Relaxed surfaces of KCa2Ta3O10 (P-1)

Miller indices refer to the conventional cell with roughly a = 7.7 Å, b = 7.7 Å, c = 15.1 Å, alpha = 90.0°, beta = 97.2°, gamma = 89.8°. A slab's termination, or an adsorbate's site, needn't be the most stable one. Unless it was free, the lattice is the bulk crystal's, which may come from another functional.

A (100) slab (16 Ca, 8 K, 80 O and 24 Ta atoms), relaxed in r2SCAN with the first 58 atoms held:
128
Lattice="7.6826 0 0 0.0133 15.1603 0 0 0 30.7837" pbc="T T F"
O 0.158 11.299 12
O 3.606 10.908 12.05
K 1.942 7.729 12.491
O 4.091 5.972 12.584
O 5.776 3.559 12.896
Ta 3.864 4.251 12.945
O 7.403 5.999 12.863
O 5.764 0.29 12.98
Ta 7.659 4.25 12.966
O 0.385 1.862 13.077
O 1.935 4.115 13.21
O 4.075 13.234 13.37
Ta 0 0 13.481
Ta 3.841 0 13.481
O 3.621 1.927 13.591
O 5.761 11.046 13.752
O 7.311 13.299 13.885
Ta 0.037 10.91 13.995
Ta 3.832 10.91 14.016
O 1.932 14.871 13.982
O 0.293 9.161 14.099
O 1.92 11.601 14.066
O 3.605 9.188 14.378
K 5.754 7.431 14.47
O 4.09 4.253 14.912
Ca 1.851 2.437 15.019
Ca 5.651 2.406 15.045
O 7.537 3.861 14.961
O 7.22 0.541 15.358
O 4.342 15.097 15.425
Ca 5.891 13.205 15.736
O 4.007 11.763 15.821
Ca 2.017 13.227 15.785
O 7.488 11.374 15.877
K 1.906 8.394 16.34
O 0.038 6.464 16.374
O 1.947 4.117 16.708
O 3.774 6.499 16.7
O 1.939 0.704 16.784
Ta 0.019 4.733 16.757
Ta 3.845 4.735 16.79
O 4.183 2.34 16.886
O 5.79 4.496 17.048
O 0.195 13.705 17.197
Ta 0.015 0.474 17.303
Ta 3.857 0.474 17.303
O 7.532 2.404 17.41
O 1.937 11.613 17.559
O 3.544 13.77 17.721
O 5.775 0.245 17.823
Ta 3.882 11.375 17.816
O 3.953 9.61 17.906
Ta 0.025 11.377 17.85
O 5.78 11.993 17.899
O 7.689 9.645 18.233
K 5.821 7.715 18.267
O 0.238 4.735 18.73
O 3.72 4.346 18.786
O 4.151 13.911 7.813
Ca 5.728 12.154 8.076
Ca 1.896 12.314 8.109
O 3.803 10.98 8.237
O 7.458 13.692 8.169
O 0.012 10.895 8.323
O 1.923 3.341 8.72
O 7.644 5.407 8.707
K 2.002 7.207 8.707
O 3.93 5.281 8.825
O 5.815 3.242 9.078
Ta 3.818 3.538 9.182
Ta 0.043 3.707 9.188
O 3.841 1.423 9.334
O 0.172 1.493 9.495
O 1.947 14.306 9.479
Ta 3.904 14.595 9.481
Ta 0.045 14.809 9.617
O 3.695 8.733 10.112
Ta 0.071 10.405 10.147
Ta 3.829 10.525 10.088
O 1.9 11.182 10.092
O 5.844 14.797 10.125
O 5.817 10.887 10.233
K 5.725 6.908 10.315
O 0.245 8.63 10.287
O 4.055 12.876 10.349
O 0.239 3.771 11.043
O 3.679 3.459 11.079
Ca 5.558 1.733 11.157
Ca 1.926 1.801 11.278
O 3.404 0.112 11.599
O 0.389 14.558 11.57
Ca 5.771 12.674 11.944
Ca 2.164 12.779 11.871
Ca 5.789 2.895 18.839
Ca 1.727 2.902 18.902
O 0.452 0.335 19.188
O 3.476 1.092 19.211
Ca 1.964 13.82 19.506
Ca 6.004 13.92 19.62
O 3.598 11.824 19.747
O 0.197 12.179 19.711
O 7.574 2.753 20.412
O 3.901 6.996 20.522
K 1.823 8.753 20.543
O 5.719 0.889 20.643
O 5.717 4.592 20.561
Ta 3.83 5.214 20.649
O 1.959 4.547 20.702
Ta 7.681 5.081 20.697
O 7.572 6.878 20.672
Ta 3.837 0.828 21.165
O 3.742 14.14 21.245
Ta 7.666 1.041 21.294
O 1.939 1.309 21.316
O 7.68 14.219 21.462
Ta 3.824 11.93 21.596
Ta 0.048 12.112 21.608
O 5.733 12.385 21.709
K 5.796 8.394 22.02
O 7.636 10.373 21.993
O 1.947 12.342 22.036
O 3.874 10.243 22.123
O 0.031 4.635 22.549
O 3.873 4.714 22.473
O 4.091 1.906 22.643
Ca 1.955 3.335 22.669
Ca 5.806 3.439 22.741
O 7.417 1.727 22.962
